Relaxed structures from a DFT study of a Si dangling bond (backed by two O and one Si) near the interface of SiO2 on Si0.75Ge0.25(110) strained to Si

They can include metastable forms and reference structures, such as a clean host or a free molecule. Learned potentials proposed many of the starting structures, and made any amorphous part.

A reaction's end (Ge24H7O74Si128, net moment 1 μB), relaxed in r2SCAN:
233
Lattice="10.8886 0 0 0 11.5491 0 -0.1192 0.8476 31.2664" pbc="T T T"
Si 1.512 4.086 0.538
Si 1.499 0.315 0.609
Si 7.941 2.15 0.617
Si 7.974 6.066 0.621
Si 1.467 7.891 0.645
Si 2.864 6.027 0.674
Si 2.731 9.873 0.693
Si 6.639 0.206 0.84
Si 2.908 2.195 0.759
Si 6.69 4.123 0.824
Si 6.722 8.025 0.834
Si 8.082 9.927 0.799
Si 9.5 2.191 2.442
Si 0.024 4.109 2.447
Si 0.011 0.294 2.496
Si 9.502 6.014 2.453
Ge 0.021 7.941 2.562
Si 9.547 9.915 2.612
Si 4.034 6.038 2.704
Si 3.994 9.895 2.681
Si 5.353 0.239 2.769
Si 4.05 2.172 2.776
Ge 5.408 4.112 2.797
Ge 5.401 7.985 2.783
Si 1.244 0.26 4.532
Si 8.165 2.183 4.452
Si 1.29 4.148 4.48
Si 8.205 6.032 4.482
Si 6.789 0.279 4.604
Ge 2.619 2.188 4.634
Si 6.86 4.118 4.646
Si 2.673 6.035 4.594
Si 1.304 7.933 4.599
Ge 2.65 9.891 4.623
Ge 8.189 9.893 4.592
Si 6.829 7.935 4.66
Si 5.461 0.246 6.546
Si 10.855 0.234 6.498
Ge 9.47 2.158 6.467
Ge -0.017 4.139 6.483
Si 5.474 4.132 6.544
Si 4.085 6.031 6.496
Si 9.5 6.076 6.454
Si -0.023 7.968 6.537
Ge 4.08 2.196 6.58
Si 5.438 7.96 6.559
Si 4.085 9.887 6.55
Si 9.516 9.878 6.569
Ge 8.127 6.05 8.414
Ge 1.346 0.256 8.462
Si 6.794 0.254 8.475
Si 2.703 2.209 8.52
Si 8.129 2.178 8.455
Si 1.337 4.096 8.468
Si 6.778 4.09 8.483
Ge 2.72 6.038 8.464
Si 1.34 7.983 8.463
Si 6.753 7.994 8.514
Si 2.74 9.862 8.488
Si 8.15 9.886 8.487
Si 9.491 2.176 10.382
Si -0.009 4.075 10.398
Ge 5.419 4.112 10.449
Si 4.081 6.073 10.42
Ge 9.545 6.05 10.391
Si 0.021 8.007 10.418
Si 9.516 9.888 10.405
Si -0.031 11.808 10.431
Ge 5.408 11.804 10.428
Si 4.014 2.19 10.454
Si 5.432 7.976 10.467
Si 4.038 9.851 10.456
Si 8.134 2.182 12.31
Si 1.326 4.093 12.339
Ge 2.685 6.054 12.345
Si 2.684 2.177 12.385
Si 6.782 4.083 12.406
Ge 8.134 6.042 12.378
Si 1.313 8.007 12.392
Si 6.744 7.981 12.427
Si 2.713 9.888 12.407
Ge 8.163 9.888 12.378
Si 1.349 11.794 12.353
Si 6.776 11.823 12.385
Ge 9.53 2.212 14.234
Si 4.06 2.162 14.296
Si 0.013 4.148 14.281
Si 5.432 4.064 14.333
Ge 4.099 6.056 14.334
Si 9.53 6.055 14.3
Si -0.025 7.968 14.335
Ge 0.017 11.771 14.342
Si 5.422 11.814 14.307
Si 5.429 8.021 14.39
Si 4.031 9.907 14.383
Si 9.491 9.852 14.364
Si 1.45 4.094 16.145
Si 2.767 2.162 16.246
Ge 8.096 6.048 16.206
Si 6.788 11.825 16.218
Ge 8.226 2.188 16.258
Si 6.755 4.083 16.269
Si 2.719 6.033 16.265
Si 8.093 9.893 16.258
Si 1.346 11.838 16.337
Ge 1.279 7.961 16.362
Si 6.698 8.008 16.385
Si 2.693 9.906 16.362
Si 0.191 4.174 18.072
Si 9.522 5.925 18.082
Si 5.462 11.804 18.141
Si 4.111 2.174 18.184
Si 9.678 2.3 18.183
Si 5.441 4.101 18.232
Si 4.031 5.987 18.204
Si 9.399 9.964 18.19
Si 10.647 7.969 18.29
Si 4.021 9.994 18.332
Si -0.022 11.781 18.283
Si 5.28 7.95 18.357
H 3.203 2.136 19.371
O 8.611 2.726 19.369
O 8.583 5.479 19.369
O 1.069 4.295 19.481
O 6.388 11.724 19.499
O 6.371 4.082 19.606
O 3.102 5.978 19.567
O 8.493 10.127 19.561
O 0.867 11.506 19.642
O 3.24 10.416 19.732
O 6.079 7.697 19.801
Si 7.952 4.096 19.936
Si 1.919 5.303 20.427
Si 7.386 10.893 20.45
Si 0.372 7.93 20.553
Si 1.862 10.634 20.577
O 1.409 9.118 20.923
O 0.995 6.492 21.02
Si 6.083 8.218 21.325
O 6.651 9.734 21.321
O 8.277 4.079 21.497
O 7.987 11.98 21.474
O 2.521 4.483 21.669
O 4.602 8.261 22
O 2.034 11.443 21.96
O 6.936 7.22 22.304
O 10.247 10.473 22.376
O 3.144 2.1 22.616
O 4.973 4.017 22.604
H 9.534 9.848 22.55
Si 3.383 3.694 22.752
Si 8.75 4.598 22.93
Si 7.694 0.868 22.995
O 9.165 6.176 22.966
Si 2.11 0.982 23.149
O 6.559 2.009 23.058
H -0.089 10.375 23.165
O 10.028 3.772 23.446
Si 8.062 7.249 23.48
O 0.718 1.687 23.596
Si 6.097 3.435 23.631
Si 4.428 8.357 23.607
O 9.012 1.372 23.749
O 8.389 8.842 23.672
O 7.409 4.367 23.833
O 7.077 11.169 23.788
O 3.189 9.292 24.008
Si 10.238 2.323 24.149
O 4.116 6.878 24.213
O 2.943 4.068 24.277
O 5.799 8.954 24.251
Si 7.215 9.719 24.423
O 2.659 11.784 24.486
O 0.777 10.055 24.868
O 7.815 6.824 25.043
Si 2.385 10.278 25.006
O 5.359 3.323 25.079
H 0.362 9.242 25.17
Si 3.897 3.821 25.573
Si 3.604 6.714 25.747
O 10.164 2.546 25.765
O 1.999 6.975 25.841
O 7.58 9.913 25.985
O 10.288 7.17 26.111
O 9.098 4.884 26.331
O 3.986 5.255 26.329
Si 8.813 6.472 26.276
O 3.265 2.693 26.522
O 2.85 10.031 26.539
H 6.676 12.258 26.485
O 4.367 7.862 26.578
Si 9.484 3.432 26.938
Si 0.802 7.027 26.924
Si 6.764 10.895 27.006
O 5.298 10.287 27.207
Si 4.067 9.278 27.301
O 8.143 2.793 27.598
O 8.14 7.039 27.626
O 1.381 1.304 27.784
Si 2.655 2.279 27.946
O 0.875 5.748 27.876
O 1.003 8.304 27.881
O 10.485 3.571 28.207
O 7.479 10.888 28.456
O 9.87 12.03 28.539
O 2.181 3.625 28.721
O 9.682 9.43 28.703
O 3.746 1.478 28.839
Si 0.796 4.454 28.822
O 7.386 4.944 28.901
O 3.848 8.874 28.855
Si 7.464 3.345 28.966
Si 7.429 6.543 28.983
Si 0.544 12.124 28.955
O 5.941 2.827 29.053
O 5.922 7.139 29.07
Si 0.355 9.181 29.058
O 1.113 10.613 29.122
Si 8.938 10.818 29.093
Si 4.77 7.977 29.849
Si 4.814 2.058 29.906
O 8.316 2.904 30.287
O 8.322 6.971 30.279
O 0.665 1.332 30.383
O 0.55 4.866 30.366
O 0.479 8.507 30.517
O 3.792 6.964 30.652
O 8.88 10.907 30.7
O 5.53 0.896 30.771
H 3.558 10.737 30.821
O 4.014 3.047 30.905
O 5.522 8.993 30.854
H 5.599 5.02 30.971

A reaction's end (Ge24H7O74Si128, net moment 1 μB), relaxed in r2SCAN:
233
Lattice="10.8886 0 0 0 11.5491 0 -0.1192 0.8476 31.2664" pbc="T T T"
Si 1.508 4.099 0.54
Si 1.493 0.325 0.615
Si 7.934 2.16 0.627
Si 7.97 6.079 0.62
Si 1.464 7.902 0.648
Si 2.863 6.04 0.673
Si 2.727 9.884 0.697
Si 6.634 0.215 0.847
Si 2.9 2.206 0.766
Si 6.686 4.135 0.828
Si 6.714 8.035 0.834
Si 8.076 9.935 0.802
Si 9.497 2.203 2.449
Si 0.007 0.304 2.502
Si 0.021 4.122 2.451
Si 9.497 6.026 2.455
Ge 0.018 7.952 2.566
Si 9.542 9.925 2.616
Si 4.031 6.048 2.705
Si 3.99 9.906 2.686
Si 5.349 0.249 2.776
Si 4.047 2.183 2.781
Ge 5.406 4.124 2.802
Ge 5.397 7.995 2.786
Si 1.241 0.271 4.537
Si 8.163 2.194 4.458
Si 1.287 4.16 4.484
Si 8.203 6.044 4.486
Si 6.787 0.29 4.61
Ge 2.616 2.2 4.64
Si 2.67 6.047 4.597
Si 1.301 7.944 4.604
Ge 2.647 9.902 4.628
Ge 8.186 9.904 4.597
Si 6.858 4.129 4.652
Si 6.826 7.946 4.663
Si 10.854 0.245 6.504
Ge 9.469 2.17 6.473
Si 5.472 4.144 6.549
Ge -0.018 4.151 6.488
Si 4.083 6.043 6.499
Si 9.499 6.088 6.458
Si -0.024 7.979 6.544
Si 5.46 0.258 6.552
Ge 4.078 2.208 6.585
Si 5.436 7.972 6.563
Si 4.084 9.899 6.555
Si 9.514 9.89 6.575
Ge 8.127 6.062 8.417
Ge 1.347 0.267 8.466
Si 6.794 0.266 8.481
Si 2.704 2.221 8.526
Si 8.129 2.19 8.461
Si 1.337 4.107 8.474
Si 6.777 4.102 8.487
Ge 2.72 6.05 8.468
Si 1.34 7.996 8.47
Si 6.752 8.006 8.518
Si 2.741 9.874 8.494
Si 8.149 9.898 8.493
Si 9.493 2.188 10.388
Si -0.008 4.087 10.404
Si 4.081 6.085 10.425
Ge 9.546 6.062 10.393
Si 0.021 8.019 10.425
Si 9.517 9.9 10.411
Si -0.03 11.82 10.434
Ge 5.41 11.815 10.436
Si 4.015 2.202 10.46
Ge 5.421 4.124 10.454
Si 5.434 7.987 10.473
Si 4.039 9.863 10.463
Si 8.139 2.193 12.318
Si 1.325 4.103 12.346
Ge 2.683 6.065 12.35
Si 2.683 2.188 12.391
Si 6.787 4.094 12.409
Ge 8.141 6.053 12.382
Si 1.313 8.02 12.4
Si 6.749 7.992 12.431
Si 2.713 9.901 12.413
Ge 8.167 9.899 12.387
Si 1.348 11.806 12.357
Si 6.781 11.835 12.391
Si 4.062 2.173 14.3
Ge 9.528 2.221 14.251
Si 5.433 4.073 14.33
Si 0.017 4.154 14.293
Ge 4.105 6.065 14.332
Si 9.535 6.064 14.307
Si -0.021 7.981 14.347
Ge 0.02 11.782 14.348
Si 5.425 11.827 14.311
Si 5.432 8.032 14.391
Si 4.039 9.92 14.385
Si 9.492 9.865 14.378
Si 1.459 4.098 16.156
Ge 8.091 6.053 16.203
Si 6.774 11.836 16.233
Si 2.783 2.168 16.259
Ge 8.215 2.201 16.273
Si 6.743 4.095 16.271
Si 2.733 6.034 16.266
Si 8.081 9.907 16.266
Si 1.361 11.848 16.336
Ge 1.315 7.974 16.352
Si 6.697 8.014 16.388
Si 2.721 9.923 16.375
Si 0.196 4.189 18.078
Si 9.524 5.936 18.068
Si 4.12 2.176 18.209
Si 9.671 2.323 18.193
Si 5.439 4.111 18.242
Si 4.027 5.994 18.215
Si 10.68 7.972 18.24
Si 9.424 9.973 18.169
Si 5.477 11.806 18.181
Si -0.019 11.81 18.268
Si 5.297 7.941 18.368
Si 4.035 9.986 18.367
H 3.201 2.146 19.387
O 8.631 2.744 19.403
O 8.596 5.491 19.36
O 1.058 4.32 19.496
O 6.47 11.737 19.5
O 6.382 4.096 19.601
O 3.083 6.009 19.566
O 8.567 10.104 19.601
O 0.867 11.554 19.635
O 6.117 7.665 19.793
O 3.201 10.348 19.755
Si 7.96 4.121 19.95
Si 1.903 5.339 20.438
Si 0.33 7.937 20.503
Si 7.425 10.876 20.465
Si 1.831 10.652 20.578
H 9.263 8.836 20.878
O 0.969 6.533 21.008
O 1.218 9.209 20.965
O 9.745 8.059 21.197
Si 6.129 8.178 21.324
O 6.66 9.712 21.288
O 8.245 4.124 21.513
O 8.079 11.898 21.526
O 2.514 4.534 21.684
O 4.648 8.205 21.995
O 1.985 11.455 21.961
O 7.018 7.214 22.29
O 3.094 2.114 22.586
O 4.963 3.983 22.592
Si 3.365 3.7 22.749
Si 7.697 0.822 23.029
O 6.608 2.005 23.024
Si 8.729 4.576 22.968
O 9.213 6.12 23.051
Si 2.104 0.976 23.167
O 9.972 3.675 23.438
Si 8.157 7.283 23.462
H 0.647 7.55 23.523
Si 6.089 3.407 23.623
Si 4.461 8.326 23.603
O 0.717 1.657 23.651
O 8.434 8.885 23.658
O 9.036 1.24 23.802
O 7.003 11.149 23.79
O 7.381 4.352 23.86
O 3.221 9.278 23.965
Si 10.219 2.261 24.188
O 4.122 6.855 24.214
O 2.937 4.062 24.278
O 5.831 8.907 24.251
Si 7.236 9.699 24.423
H 0.448 9.223 24.513
O 2.726 11.781 24.47
O 0.807 10.059 24.825
O 7.846 6.871 25.03
Si 2.406 10.265 24.96
O 5.336 3.259 25.059
Si 3.894 3.802 25.57
O 10.136 2.529 25.792
Si 3.621 6.699 25.752
O 2.019 6.962 25.853
O 7.596 9.92 25.983
O 10.299 7.153 26.124
O 9.074 4.883 26.319
O 4.014 5.236 26.322
Si 8.817 6.481 26.268
O 3.249 2.691 26.529
O 2.87 10.021 26.498
H 6.688 12.262 26.49
O 4.386 7.849 26.578
Si 9.467 3.444 26.948
Si 0.814 7.045 26.926
Si 6.773 10.894 27.001
O 5.307 10.285 27.191
Si 4.075 9.276 27.279
O 8.131 2.802 27.615
O 8.137 7.037 27.623
O 1.369 1.313 27.794
O 0.893 5.767 27.89
O 1.02 8.313 27.893
Si 2.644 2.284 27.956
O 10.474 3.599 28.21
O 7.475 10.882 28.458
O 9.861 12.035 28.549
O 2.172 3.63 28.732
O 9.684 9.431 28.71
O 3.736 1.486 28.85
Si 0.792 4.472 28.825
O 3.852 8.886 28.84
O 7.38 4.954 28.921
Si 7.455 3.355 28.981
Si 7.428 6.554 28.983
Si 0.534 12.13 28.964
O 5.932 2.839 29.067
O 5.922 7.151 29.075
Si 0.359 9.188 29.058
O 1.111 10.623 29.135
Si 8.934 10.816 29.095
Si 4.766 7.993 29.842
Si 4.804 2.066 29.914
O 8.309 2.911 30.3
O 8.321 6.986 30.281
O 0.655 1.341 30.393
O 0.543 4.876 30.373
O 0.477 8.517 30.523
O 3.785 6.983 30.649
O 8.873 10.908 30.704
O 5.522 0.906 30.782
H 3.555 10.748 30.827
O 4.007 3.056 30.916
O 5.513 9.007 30.856
H 5.589 5.03 30.981

A reaction's end (Ge24H7O74Si128, net moment 1 μB), relaxed in r2SCAN:
233
Lattice="10.8886 0 0 0 11.5491 0 -0.1192 0.8476 31.2664" pbc="T T T"
Si 1.5 4.092 0.537
Si 1.502 0.322 0.614
Si 7.939 2.153 0.632
Si 7.971 6.073 0.625
Si 1.468 7.898 0.635
Si 2.856 6.028 0.687
Si 2.732 9.879 0.695
Si 6.631 0.212 0.85
Si 2.902 2.206 0.769
Si 6.69 4.128 0.832
Si 6.717 8.031 0.832
Si 8.078 9.936 0.802
Si 0.01 0.298 2.499
Si 9.499 2.195 2.453
Si 0.019 4.114 2.45
Si 9.5 6.021 2.457
Ge 0.02 7.948 2.557
Si 9.543 9.92 2.617
Si 4.03 6.045 2.714
Si 3.992 9.902 2.686
Si 5.348 0.246 2.779
Si 4.048 2.181 2.784
Ge 5.406 4.121 2.804
Ge 5.399 7.993 2.784
Si 1.242 0.266 4.536
Si 8.163 2.189 4.46
Si 1.288 4.155 4.483
Si 8.204 6.041 4.486
Si 6.787 0.286 4.611
Ge 2.616 2.196 4.641
Si 2.67 6.043 4.603
Si 1.301 7.94 4.599
Ge 2.648 9.897 4.628
Ge 8.187 9.9 4.598
Si 6.86 4.126 4.652
Si 6.827 7.942 4.664
Si 10.855 0.241 6.504
Ge 9.47 2.166 6.473
Ge -0.017 4.147 6.487
Si 5.473 4.14 6.55
Si 4.084 6.039 6.502
Si 9.5 6.084 6.458
Si -0.023 7.976 6.54
Si 5.46 0.254 6.554
Ge 4.079 2.204 6.586
Si 5.437 7.968 6.564
Si 4.084 9.895 6.555
Si 9.515 9.886 6.575
Ge 8.128 6.058 8.418
Ge 1.348 0.264 8.467
Si 6.795 0.262 8.482
Si 2.705 2.217 8.527
Si 8.13 2.186 8.461
Si 1.338 4.104 8.473
Si 6.779 4.098 8.488
Ge 2.721 6.047 8.47
Si 1.341 7.992 8.467
Si 6.753 8.002 8.518
Si 2.741 9.87 8.493
Si 8.15 9.895 8.493
Si 9.493 2.184 10.387
Si -0.007 4.083 10.403
Si 4.083 6.082 10.426
Ge 9.547 6.059 10.394
Si 0.023 8.015 10.422
Si 9.518 9.896 10.41
Si -0.029 11.816 10.437
Ge 5.41 11.812 10.437
Si 4.016 2.198 10.46
Ge 5.422 4.121 10.455
Si 5.435 7.984 10.473
Si 4.04 9.86 10.461
Si 8.138 2.189 12.316
Si 1.328 4.101 12.344
Si 2.686 2.185 12.392
Si 6.786 4.091 12.411
Ge 8.139 6.05 12.381
Ge 2.687 6.062 12.35
Si 1.316 8.016 12.395
Si 6.748 7.989 12.432
Si 2.716 9.897 12.411
Ge 8.167 9.896 12.384
Si 1.351 11.802 12.36
Si 6.78 11.831 12.393
Ge 9.534 2.219 14.241
Si 4.064 2.169 14.303
Si 5.435 4.071 14.336
Si 0.017 4.154 14.287
Ge 4.104 6.063 14.336
Si 9.536 6.063 14.303
Si -0.019 7.977 14.341
Si 5.427 11.822 14.317
Si 5.432 8.028 14.395
Si 4.037 9.916 14.384
Si 9.494 9.86 14.371
Ge 0.022 11.778 14.352
Si 1.457 4.098 16.15
Ge 8.097 6.056 16.205
Si 6.791 11.833 16.232
Si 2.776 2.166 16.257
Ge 8.227 2.197 16.262
Si 6.756 4.092 16.273
Si 2.725 6.037 16.268
Si 8.092 9.899 16.262
Si 1.355 11.843 16.347
Ge 1.293 7.97 16.363
Si 6.698 8.014 16.393
Si 2.708 9.915 16.366
Si 0.194 4.18 18.072
Si 9.527 5.933 18.075
Si 4.121 2.181 18.199
Si 9.679 2.308 18.184
Si 5.447 4.11 18.239
Si 4.032 5.991 18.209
Si 9.404 9.962 18.187
Si 5.482 11.817 18.169
Si 10.658 7.972 18.284
Si 4.035 10.005 18.339
Si -0.025 11.787 18.285
Si 5.28 7.953 18.366
H 3.211 2.146 19.384
O 8.622 2.733 19.383
O 8.589 5.49 19.364
O 1.062 4.305 19.486
O 6.424 11.749 19.526
O 6.38 4.09 19.611
O 3.102 5.98 19.571
O 8.506 10.11 19.571
O 3.229 10.424 19.727
O 0.836 11.514 19.668
O 6.065 7.693 19.816
Si 7.963 4.109 19.938
Si 1.915 5.312 20.431
Si 7.399 10.872 20.459
Si 0.366 7.937 20.55
Si 1.863 10.648 20.58
O 1.376 9.146 20.931
O 0.996 6.506 21.02
Si 6.058 8.219 21.339
O 6.629 9.737 21.321
O 8.291 4.101 21.498
O 8.06 11.909 21.518
O 2.505 4.491 21.675
O 4.577 8.279 22.006
O 2.03 11.472 21.951
O 6.913 7.227 22.319
H 10.11 11.25 22.541
O 3.146 2.114 22.621
O 4.964 4.037 22.59
O 10.406 10.354 22.73
Si 3.376 3.709 22.756
Si 8.747 4.623 22.935
H 9.598 9.84 22.894
Si 7.674 0.879 23.003
O 6.573 2.04 23.007
O 9.153 6.201 22.976
Si 2.126 0.988 23.164
O 10.016 3.78 23.453
Si 8.042 7.269 23.493
O 0.711 1.684 23.59
Si 6.091 3.456 23.612
Si 4.39 8.381 23.616
O 9.041 1.347 23.706
O 8.345 8.874 23.669
O 7.4 4.384 23.825
O 7.048 11.203 23.815
O 3.156 9.313 24.015
Si 10.238 2.334 24.155
O 4.109 6.893 24.213
H 0.287 10.117 24.228
O 2.942 4.079 24.281
O 5.764 8.984 24.255
Si 7.174 9.742 24.445
O 2.68 11.794 24.489
O 7.79 6.844 25.049
Si 2.355 10.29 25.041
O 5.357 3.309 25.056
O 0.781 9.987 25.069
Si 3.906 3.828 25.572
Si 3.599 6.719 25.749
O 10.134 2.542 25.764
O 1.998 6.951 25.837
O 7.552 9.934 26
O 10.263 7.135 26.108
O 9.036 4.869 26.317
O 4.017 5.262 26.319
Si 8.791 6.469 26.28
O 3.278 2.702 26.525
H 6.616 12.259 26.511
O 4.356 7.869 26.583
O 2.882 10.072 26.56
Si 9.465 3.44 26.942
Si 0.786 7.062 26.895
Si 6.747 10.902 27.043
Si 4.056 9.274 27.327
O 5.311 10.257 27.297
O 8.142 2.781 27.618
O 8.118 7.038 27.629
O 1.381 1.329 27.783
Si 2.655 2.303 27.948
O 0.866 5.794 27.883
O 1.001 8.329 27.861
O 10.484 3.603 28.19
O 7.492 10.927 28.473
O 9.88 12.053 28.552
O 2.178 3.658 28.706
O 9.684 9.449 28.716
O 3.737 1.501 28.849
Si 0.793 4.492 28.808
O 7.398 4.941 28.918
O 3.815 8.841 28.873
Si 7.466 3.342 28.984
Si 7.422 6.541 28.991
Si 0.363 9.197 29.041
Si 0.555 12.14 28.955
O 5.941 2.835 29.07
O 5.91 7.124 29.083
O 1.122 10.63 29.123
Si 8.952 10.84 29.106
Si 4.806 2.072 29.918
Si 4.759 7.963 29.861
O 8.318 2.9 30.304
O 8.316 6.979 30.284
O 0.681 1.348 30.385
O 0.546 4.874 30.363
O 0.494 8.517 30.503
O 3.798 6.947 30.679
O 8.889 10.929 30.714
O 5.516 0.908 30.786
H 3.563 10.746 30.827
O 4.008 3.065 30.916
O 5.514 8.991 30.854
H 5.601 5.02 30.979

A reaction's end (Ge24H7O74Si128, net moment 1 μB), relaxed in r2SCAN:
233
Lattice="10.8886 0 0 0 11.5491 0 -0.1192 0.8476 31.2664" pbc="T T T"
Si 1.484 0.318 0.62
Si 7.924 2.156 0.64
Si 1.498 4.094 0.559
Si 1.455 7.896 0.647
Si 2.852 6.033 0.686
Si 7.956 6.071 0.652
Si 2.72 9.878 0.699
Si 2.888 2.2 0.779
Si 6.672 4.128 0.844
Si 6.705 8.032 0.848
Si 8.066 9.932 0.811
Si 6.622 0.211 0.851
Si -0.003 0.298 2.503
Si 9.489 2.196 2.454
Si 0.009 4.114 2.46
Si 9.49 6.02 2.471
Ge 0.008 7.948 2.563
Si 9.533 9.921 2.62
Si 4.021 6.045 2.714
Si 3.98 9.901 2.687
Si 5.34 0.242 2.78
Si 4.036 2.175 2.789
Ge 5.39 4.117 2.814
Ge 5.386 7.993 2.794
Si 1.233 0.265 4.537
Si 8.156 2.188 4.464
Si 1.28 4.155 4.49
Si 8.194 6.04 4.497
Si 6.78 0.285 4.612
Ge 2.606 2.193 4.647
Si 2.66 6.043 4.605
Si 1.291 7.938 4.602
Ge 2.638 9.895 4.628
Ge 8.179 9.898 4.602
Si 6.852 4.123 4.656
Si 6.817 7.941 4.67
Si 10.848 0.24 6.504
Ge 9.467 2.167 6.476
Ge -0.023 4.15 6.493
Si 4.079 6.039 6.5
Si 9.492 6.085 6.464
Si 10.86 7.974 6.54
Si 5.455 0.252 6.556
Ge 4.076 2.205 6.588
Si 5.468 4.142 6.553
Si 5.43 7.966 6.567
Si 4.079 9.894 6.555
Si 9.511 9.885 6.579
Ge 8.122 6.062 8.423
Ge 1.346 0.265 8.462
Si 6.793 0.262 8.481
Si 2.702 2.219 8.527
Si 8.126 2.188 8.463
Si 1.336 4.106 8.472
Si 6.776 4.101 8.485
Ge 2.718 6.049 8.47
Si 1.339 7.998 8.463
Si 6.748 8.009 8.518
Si 2.741 9.874 8.491
Si 8.149 9.896 8.497
Si 9.499 2.186 10.383
Si -0.007 4.083 10.399
Ge 5.418 4.123 10.449
Si 4.087 6.09 10.426
Ge 9.555 6.065 10.394
Si 0.025 8.022 10.42
Si 4.042 9.864 10.45
Si 9.522 9.901 10.405
Si -0.026 11.818 10.429
Ge 5.412 11.813 10.434
Si 4.019 2.199 10.456
Si 5.436 7.99 10.474
Si 8.143 2.191 12.309
Si 1.332 4.104 12.335
Ge 2.689 6.068 12.348
Si 1.361 11.803 12.345
Si 2.691 2.187 12.388
Si 6.793 4.096 12.397
Ge 8.143 6.056 12.379
Si 1.317 8.022 12.384
Si 6.75 7.993 12.429
Si 2.724 9.894 12.403
Ge 8.169 9.9 12.383
Si 6.784 11.839 12.389
Ge 9.544 2.221 14.231
Si 4.078 2.176 14.297
Si 5.442 4.079 14.317
Si 0.023 4.157 14.277
Ge 4.121 6.073 14.319
Si 9.549 6.067 14.292
Si -0.023 7.988 14.317
Ge 0.033 11.782 14.336
Si 5.435 11.827 14.315
Si 5.442 8.042 14.396
Si 4.045 9.927 14.384
Si 9.498 9.874 14.375
Si 1.477 4.097 16.127
Ge 8.222 2.198 16.248
Si 6.77 4.096 16.243
Ge 8.101 6.066 16.19
Si 6.772 11.832 16.243
Si 2.803 2.172 16.258
Si 2.744 6.031 16.254
Ge 1.345 7.986 16.306
Si 8.097 9.917 16.271
Si 1.367 11.859 16.32
Si 6.711 8.03 16.398
Si 2.733 9.943 16.371
Si 0.211 4.185 18.037
Si 9.548 5.929 18.038
Si 4.142 2.187 18.208
Si 9.679 2.337 18.154
Si 5.476 4.113 18.204
Si 4.063 5.985 18.175
Si 10.672 7.986 18.161
Si 9.436 9.998 18.175
Si -0.01 11.84 18.243
Si 5.473 11.794 18.19
Si 5.292 7.955 18.349
Si 4.016 9.987 18.363
H 3.234 2.183 19.397
O 8.653 2.76 19.387
O 8.67 5.522 19.393
O 1.065 4.326 19.471
O 6.459 11.698 19.523
O 6.418 4.144 19.577
O 3.175 5.945 19.575
O 8.597 10.093 19.619
O 0.885 11.646 19.625
O 6.055 7.674 19.822
O 3.17 10.316 19.776
Si 7.992 4.14 19.916
Si 0.484 7.944 20.342
Si 1.955 5.305 20.393
Si 7.444 10.85 20.461
Si 1.812 10.715 20.56
O 1.063 6.563 20.946
O 1.086 9.3 20.952
O 9.863 7.921 21.279
Si 6.045 8.209 21.333
O 6.696 9.693 21.33
O 8.282 4.134 21.492
O 8.093 11.891 21.521
O 2.469 4.514 21.691
H 9.581 8.739 21.72
H 9.681 7.116 21.871
O 4.567 8.31 22.005
O 1.954 11.473 21.972
O 6.857 7.193 22.35
O 3.113 2.108 22.602
O 4.939 4.011 22.573
Si 3.347 3.701 22.746
Si 8.7 4.602 22.946
Si 7.7 0.866 22.996
O 6.603 2.043 22.989
O 9.1 6.217 22.997
Si 2.078 1.003 23.167
O 9.965 3.788 23.49
O 0.703 1.741 23.614
Si 6.063 3.433 23.597
Si 7.935 7.255 23.564
Si 4.392 8.387 23.617
O 8.348 8.837 23.666
O 9.029 1.335 23.758
O 7.345 4.411 23.82
O 7.026 11.197 23.788
O 3.153 9.317 24.014
Si 10.214 2.333 24.186
O 4.088 6.898 24.202
O 2.924 4.069 24.274
O 5.78 8.963 24.255
Si 7.188 9.747 24.422
O 2.643 11.805 24.49
O 0.74 10.11 24.872
O 5.33 3.279 25.039
Si 2.342 10.302 25.018
O 7.755 6.813 25.106
H 0.286 9.336 25.212
Si 3.885 3.811 25.565
Si 3.585 6.712 25.741
O 10.129 2.547 25.792
O 1.977 6.943 25.838
O 7.575 9.938 25.974
O 10.262 7.16 26.103
O 9.065 4.879 26.346
O 4.006 5.254 26.3
Si 8.795 6.468 26.323
H 6.657 0.718 26.499
O 3.253 2.696 26.523
O 2.834 10.046 26.541
O 4.335 7.868 26.569
Si 0.78 7.028 26.922
Si 9.455 3.433 26.973
Si 6.751 10.902 27.016
O 5.29 10.279 27.189
Si 4.047 9.284 27.302
O 8.114 2.791 27.62
O 8.144 7.054 27.666
O 1.361 1.32 27.783
O 0.834 5.76 27.887
O 0.984 8.319 27.855
Si 2.638 2.289 27.952
O 10.464 3.579 28.228
O 7.469 10.883 28.457
O 9.856 12.035 28.544
O 2.166 3.646 28.706
O 9.675 9.436 28.703
O 3.728 1.489 28.842
Si 0.778 4.466 28.838
O 7.373 4.952 28.899
O 3.838 8.879 28.853
Si 7.436 3.352 28.99
Si 7.412 6.548 29.015
Si 0.532 12.132 28.959
O 5.91 2.845 29.061
O 5.904 7.144 29.072
Si 0.35 9.188 29.051
O 1.106 10.621 29.106
Si 8.929 10.82 29.104
Si 4.79 2.068 29.919
Si 4.755 7.983 29.859
O 8.292 2.911 30.302
O 8.305 6.972 30.305
O 0.66 1.337 30.384
O 0.541 4.873 30.379
O 0.488 8.505 30.502
O 3.772 6.971 30.653
O 8.864 10.907 30.706
O 5.515 0.908 30.775
H 3.539 10.745 30.819
O 3.983 3.057 30.91
O 5.512 8.998 30.857
H 5.591 5.026 30.981
